Relaxed surfaces of Cs3AgO (Pm-3m)

Miller indices refer to the conventional cell with roughly a = 5.8 Å. A slab's termination, or an adsorbate's site, needn't be the most stable one. Unless it was free, the lattice is the bulk crystal's, which may come from another functional.

A (210) slab (12 Ag, 36 Cs and 12 O atoms), relaxed in r2SCAN with the first 24 atoms held:
60
Lattice="11.7259 0 0 0 13.1099 0 0 0 32.1119" pbc="T T F"
Cs 2.931 3.933 13.434
Cs 8.794 3.933 13.434
Ag 0 10.488 13.434
Ag 5.863 10.488 13.434
Cs 0 1.311 14.745
O 2.931 1.311 14.745
Cs 5.863 1.311 14.745
O 8.794 1.311 14.745
Cs 2.931 7.866 14.745
Cs 8.794 7.866 14.745
Ag 0 5.244 16.056
Ag 5.863 5.244 16.056
Cs 2.931 11.799 16.056
Cs 8.794 11.799 16.056
Cs 2.931 2.622 17.367
Cs 8.794 2.622 17.367
Cs 0 9.177 17.367
O 2.931 9.177 17.367
Cs 5.863 9.177 17.367
O 8.794 9.177 17.367
Ag 0 0 18.678
Ag 5.863 0 18.678
Cs 2.931 6.555 18.678
Cs 8.794 6.555 18.678
Cs 2.705 1.047 8.402
Ag 11.581 7.923 8.55
Cs 10.867 11.821 8.555
Cs 6.236 12.488 8.799
Cs 8.982 5.229 9.646
Cs 2.701 5.402 9.621
O 3.453 12.12 9.568
O 8.649 11.714 9.71
Cs 2.901 9.598 10.206
Ag 5.7 2.896 10.78
Ag 0.103 2.694 10.918
Cs 8.776 9.314 10.987
Cs 8.761 0.296 11.933
O 8.704 6.409 11.938
O 2.916 6.488 11.934
Cs 0.051 6.815 12.188
Cs 2.914 12.98 12.24
Cs 5.801 6.648 12.277
Cs 11.664 3.84 19.835
Cs 5.914 3.673 19.924
Cs 8.777 10.618 19.872
O 8.779 4 20.178
O 2.841 4.079 20.174
Cs 2.898 10.192 20.179
Cs 2.913 1.174 21.124
Ag 5.966 7.794 21.194
Ag 11.563 7.592 21.332
Cs 8.764 0.89 21.906
O 2.786 11.884 22.402
Cs 8.564 5.085 22.49
Cs 3.119 5.259 22.465
O 9.316 11.478 22.544
Cs 0.374 11.11 23.313
Ag 5.718 2.565 23.562
Cs 5.004 11.777 23.557
Cs 8.568 9.441 23.71

A (210) slab (6 Ag, 18 Cs and 6 O atoms), relaxed in r2SCAN with the first 10 atoms held:
30
Lattice="5.8629 0 0 0 13.1099 0 0 0 30.8009" pbc="T T F"
Cs 2.931 0 13.434
Cs 0 6.555 13.434
O 2.931 6.555 13.434
Cs 2.931 3.933 14.745
Ag 0 10.488 14.745
Cs 0 1.311 16.056
O 2.931 1.311 16.056
Cs 2.931 7.866 16.056
Ag 0 5.244 17.367
Cs 2.931 11.799 17.367
Cs 0 4.339 7.834
Cs 2.931 10.297 8.4
O 2.931 3.905 8.55
Ag 0 8.227 9.723
Cs 2.931 1.72 9.909
Cs 2.931 5.811 10.395
O 2.931 11.634 10.554
Cs 0 11.885 10.971
Ag 0 2.538 12.321
Cs 2.931 9.183 12.335
Cs 2.931 2.82 18.514
Cs 0 9.032 18.572
O 2.931 9.2 18.774
Ag 0 0.047 19.965
Cs 2.931 6.471 20.308
O 2.931 3.665 21.226
Cs 2.931 10.304 21.167
Cs 0 4.223 21.673
Ag 0 8.001 22.176
Cs 2.931 1.415 22.304

A (211) slab (6 Ag, 18 Cs and 6 O atoms), relaxed in r2SCAN with the first 12 atoms held:
30
Lattice="8.2914 0 0 0 10.1549 0 0 0 30.7412" pbc="T T F"
Cs 2.073 3.385 12.977
Cs 6.219 3.385 12.977
O 0 1.692 14.174
Ag 0 6.77 14.174
Cs 4.146 6.77 14.174
Cs 2.073 0 15.371
Cs 6.219 0 15.371
Cs 0 3.385 16.567
Ag 4.146 3.385 16.567
O 4.146 8.462 16.567
Cs 2.073 6.77 17.764
Cs 6.219 6.77 17.764
Cs 7.881 9.926 7.757
Ag 0.014 3.268 9.528
Cs 4.116 3.191 9.569
O 0.059 8.359 9.593
Cs 2.354 6.958 10.092
Cs 6.515 6.634 10.635
O 4.114 4.879 11.481
Cs 0.136 0.05 11.768
Ag 4.255 10.114 11.899
Ag 0.109 0.041 18.842
Cs 4.282 10.105 18.974
O 8.26 5.276 19.26
Cs 2.369 3.521 20.106
Cs 6.499 3.197 20.649
O 4.205 1.796 21.148
Ag 4.16 6.887 21.213
Cs 8.262 6.964 21.173
Cs 3.736 0.229 22.984

A (110) slab (4 Ag, 12 Cs and 4 O atoms), relaxed in r2SCAN with the first 8 atoms held:
20
Lattice="5.8629 0 0 0 8.2914 0 0 0 32.9629" pbc="T T F"
Ag 0 0 14.409
Cs 0 4.146 14.409
O 2.931 4.146 14.409
Cs 2.931 2.073 16.481
Cs 2.931 6.219 16.481
Cs 0 0 18.554
O 2.931 0 18.554
Ag 0 4.146 18.554
Cs 2.931 1.897 8.617
Cs 0 7.772 10.286
O 2.931 0.088 10.356
Ag 0 3.645 10.451
Cs 2.931 5.792 12.052
Cs 2.931 1.732 12.643
Cs 2.931 5.878 20.32
Cs 2.931 1.646 20.911
Ag 0 7.79 22.512
O 2.931 4.233 22.607
Cs 0 3.626 22.676
Cs 2.931 6.043 24.346

A (100) slab (3 Ag, 9 Cs and 3 O atoms), relaxed in r2SCAN with the first 5 atoms held:
15
Lattice="5.8629 0 0 0 5.8629 0 0 0 31.0373" pbc="T T F"
Ag 0 0 14.053
Cs 2.931 2.931 14.053
Cs 2.931 0 16.984
Cs 0 2.931 16.984
O 2.931 2.931 16.984
Cs 2.931 2.931 8.325
Ag 0 0 8.641
O 2.931 2.931 11.003
Cs 2.931 0 11.202
Cs 0 2.931 11.202
Cs 2.931 2.931 19.947
Ag 0 0 20.111
O 2.931 2.931 22.731
Cs 2.931 0 22.999
Cs 0 2.931 22.999

A (100) slab (12 Ag, 36 Cs and 12 O atoms), relaxed in r2SCAN with the first 32 atoms held:
60
Lattice="11.7259 0 0 5.8629 11.7259 0 0 0 33.9688" pbc="T T F"
Cs 2.931 0 14.053
Cs 8.794 0 14.053
O 2.931 2.931 14.053
Cs 5.863 2.931 14.053
O 8.794 2.931 14.053
Cs 11.726 2.931 14.053
Cs 2.931 5.863 14.053
Cs 8.794 5.863 14.053
Cs 5.863 8.794 14.053
O 8.794 8.794 14.053
Cs 11.726 8.794 14.053
O 14.657 8.794 14.053
Ag 0 0 16.984
Ag 5.863 0 16.984
Cs 2.931 2.931 16.984
Cs 8.794 2.931 16.984
Ag 5.863 5.863 16.984
Ag 11.726 5.863 16.984
Cs 8.794 8.794 16.984
Cs 14.657 8.794 16.984
Cs 2.931 0 19.916
Cs 8.794 0 19.916
O 2.931 2.931 19.916
Cs 5.863 2.931 19.916
O 8.794 2.931 19.916
Cs 11.726 2.931 19.916
Cs 2.931 5.863 19.916
Cs 8.794 5.863 19.916
Cs 5.863 8.794 19.916
O 8.794 8.794 19.916
Cs 11.726 8.794 19.916
O 14.657 8.794 19.916
Cs 10.081 4.77 7.791
Cs 6.878 1.16 8.053
Cs 5.54 4.623 8.154
Cs 2.992 0.224 8.447
O 8.05 3.524 8.383
O 4.391 2.224 8.703
Cs 8.73 2.872 11.131
Cs 3.037 3.136 11.094
Ag 5.953 11.673 11.238
Ag 11.683 5.928 11.253
Cs 8.78 8.725 11.405
Cs 14.649 8.798 11.359
Ag 11.652 11.507 11.36
Ag 5.846 6.05 11.54
Ag 11.71 0.187 22.427
Cs 2.916 2.86 22.564
Cs 8.787 2.934 22.61
Ag 5.789 5.644 22.609
Ag 5.82 0.065 22.714
Ag 11.817 5.809 22.729
Cs 8.73 8.735 22.837
Cs 14.762 9.001 22.874
O 4.397 8.086 25.26
Cs 14.725 6.086 25.516
O 8.053 9.389 25.585
Cs 5.542 10.486 25.812
Cs 6.883 7.025 25.915
Cs 10.083 10.638 26.177
